Relaxed crystal structures

ThRh3 (Pm-3m), relaxed in PBE:
{"group": "Pm-3m", "cell": {"a": 4.127}, "sites": [["Th", "1a", 0, 0, 0], ["Rh", "3c", 0, 0.5, 0.5]]}

LaPt3 (Pm-3m), relaxed in PBE:
{"group": "Pm-3m", "cell": {"a": 4.236}, "sites": [["La", "1a", 0, 0, 0], ["Pt", "3c", 0, 0.5, 0.5]]}

YPt3 (Pm-3m), relaxed in PBE:
{"group": "Pm-3m", "cell": {"a": 4.123}, "sites": [["Y", "1a", 0, 0, 0], ["Pt", "3c", 0, 0.5, 0.5]]}

La3Sn (Pm-3m), relaxed in PBE:
{"group": "Pm-3m", "cell": {"a": 5.046}, "sites": [["Sn", "1a", 0, 0, 0], ["La", "3c", 0, 0.5, 0.5]]}

Th3Sn (Pm-3m), relaxed in PBE:
{"group": "Pm-3m", "cell": {"a": 4.941}, "sites": [["Sn", "1a", 0, 0, 0], ["Th", "3c", 0, 0.5, 0.5]]}

CeTh3 (Pm-3m), relaxed in PBE:
{"group": "Pm-3m", "cell": {"a": 4.988}, "sites": [["Ce", "1a", 0, 0, 0], ["Th", "3c", 0, 0.5, 0.5]]}

U3Si (Pm-3m), relaxed in PBE:
{"group": "Pm-3m", "cell": {"a": 4.259}, "sites": [["Si", "1a", 0, 0, 0], ["U", "3c", 0, 0.5, 0.5]]}

U (Fm-3m), no spin, relaxed in PBE:
{"group": "Fm-3m", "cell": {"a": 4.427}, "sites": [["U", "4a", 0, 0, 0]]}

ThPa3 (Pm-3m), relaxed in PBE:
{"group": "Pm-3m", "cell": {"a": 4.745}, "sites": [["Th", "1a", 0, 0, 0], ["Pa", "3c", 0, 0.5, 0.5]]}

CePa3 (Pm-3m), relaxed in PBE:
{"group": "Pm-3m", "cell": {"a": 4.669}, "sites": [["Ce", "1a", 0, 0, 0], ["Pa", "3c", 0, 0.5, 0.5]]}

Pa3Sc (Pm-3m), relaxed in PBE:
{"group": "Pm-3m", "cell": {"a": 4.625}, "sites": [["Sc", "1a", 0, 0, 0], ["Pa", "3c", 0, 0.5, 0.5]]}

Pa3Np (Pm-3m), relaxed in PBE:
{"group": "Pm-3m", "cell": {"a": 4.607}, "sites": [["Np", "1a", 0, 0, 0], ["Pa", "3c", 0, 0.5, 0.5]]}

Pa3U (Pm-3m), relaxed in PBE:
{"group": "Pm-3m", "cell": {"a": 4.61}, "sites": [["U", "1a", 0, 0, 0], ["Pa", "3c", 0, 0.5, 0.5]]}
